Relaxed crystal structures

Bi2GeI2 (R-3m), relaxed in HSE06+D3:
{"group": "R-3m", "cell": {"a": 4.248, "c": 32.976}, "sites": [["Ge", "3a", 0, 0, 0], ["I", "6c", 0, 0, 0.3848], ["Bi", "6c", 0, 0, 0.1924]]}

BiGaO3 (R-3), relaxed in HSE06+D3:
{"group": "R-3", "cell": {"a": 5.108, "c": 18.788}, "sites": [["Bi", "6c", 0, 0, 0.1093], ["Ga", "6c", 0, 0, 0.334], ["O", "18f", 0.3591, 0.0009, 0.0578]]}

Bi3Ga2IrO9 (P-3), relaxed in HSE06+D3:
{"group": "P-3", "cell": {"a": 5.163, "c": 18.427}, "sites": [["Ir", "2d", "1/3", "2/3", 0.0002], ["Bi", "2c", 0, 0, 0.1148], ["O", "6g", 0.3607, 0.0004, 0.0632], ["Bi", "2d", "1/3", "2/3", 0.7766], ["Bi", "2d", "1/3", "2/3", 0.5563], ["Ga", "2c", 0, 0, 0.3346], ["Ga", "2d", "1/3", "2/3", 0.3327], ["O", "6g", 0.0259, 0.3346, 0.392], ["O", "6g", 0.3075, 0.3321, 0.2753]]}

Bi3Ga2RhO9 (P-3), relaxed in HSE06+D3:
{"group": "P-3", "cell": {"a": 5.14, "c": 18.526}, "sites": [["Rh", "2d", "1/3", "2/3", 0.0002], ["Bi", "2c", 0, 0, 0.1128], ["O", "6g", 0.3599, 0.0006, 0.0616], ["Bi", "2d", "1/3", "2/3", 0.7771], ["Bi", "2d", "1/3", "2/3", 0.5569], ["Ga", "2c", 0, 0, 0.334], ["Ga", "2d", "1/3", "2/3", 0.3323], ["O", "6g", 0.0258, 0.3344, 0.3914], ["O", "6g", 0.3075, 0.3322, 0.2748]]}

Bi3Sc2IrO9 (P-3), relaxed in HSE06+D3:
{"group": "P-3", "cell": {"a": 5.286, "c": 18.272}, "sites": [["Sc", "2d", "1/3", "2/3", 0.0023], ["Bi", "2c", 0, 0, 0.117], ["O", "6g", 0.3476, 0.0038, 0.0631], ["Bi", "2d", "1/3", "2/3", 0.7844], ["Bi", "2d", "1/3", "2/3", 0.5522], ["Ir", "2c", 0, 0, 0.3322], ["Sc", "2d", "1/3", "2/3", 0.3308], ["O", "6g", 0.0134, 0.3284, 0.3948], ["O", "6g", 0.3122, 0.3249, 0.2684]]}

Tl2Bi4PtO8 (P-1), relaxed in HSE06+D3:
{"group": "P-1", "cell": {"a": 8.66, "b": 5.51, "c": 6.41, "alpha": 61.46, "beta": 81.57, "gamma": 83.23}, "sites": [["Pt", "1h", 0.5, 0.5, 0.5], ["Tl", "2i", 0.9113, 0.6301, 0.2329], ["Bi", "2i", 0.2426, 0.0724, 0.3671], ["Bi", "2i", 0.3319, 0.7677, -0.0036], ["O", "2i", 0.1401, 0.9283, 0.1647], ["O", "2i", 0.165, 0.4498, 0.0919], ["O", "2i", 0.439, 0.8794, 0.2454], ["O", "2i", 0.4317, 0.3913, 0.2712]]}

Bi3Ga2IrO9 (P-1), relaxed in HSE06+D3:
{"group": "P-1", "cell": {"a": 5.173, "b": 13.707, "c": 6.771, "alpha": 73.22, "beta": 112.25, "gamma": 100.8}, "sites": [["Ir", "2i", 0.2194, 0.9417, -0.0026], ["Ga", "2i", 0.8928, 0.2818, 0.002], ["Ga", "2i", 0.5515, 0.6104, -0.0062], ["Bi", "2i", 0.8113, 0.7906, 0.3325], ["Bi", "2i", 0.4865, 0.1326, 0.3395], ["Bi", "2i", 0.1509, 0.4644, 0.3351], ["O", "2i", 0.1056, 0.8072, 0.1797], ["O", "2i", 0.783, 0.152, 0.1867], ["O", "2i", 0.4373, 0.4812, 0.1769], ["O", "2i", 0.6307, 0.9299, 0.1814], ["O", "2i", 0.2948, 0.2688, 0.181], ["O", "2i", 0.9544, 0.5987, 0.1748], ["O", "2i", 0.1835, 0.0282, 0.1835], ["O", "2i", 0.843, 0.3626, 0.1808], ["O", "2i", 0.5009, 0.6911, 0.1724]]}
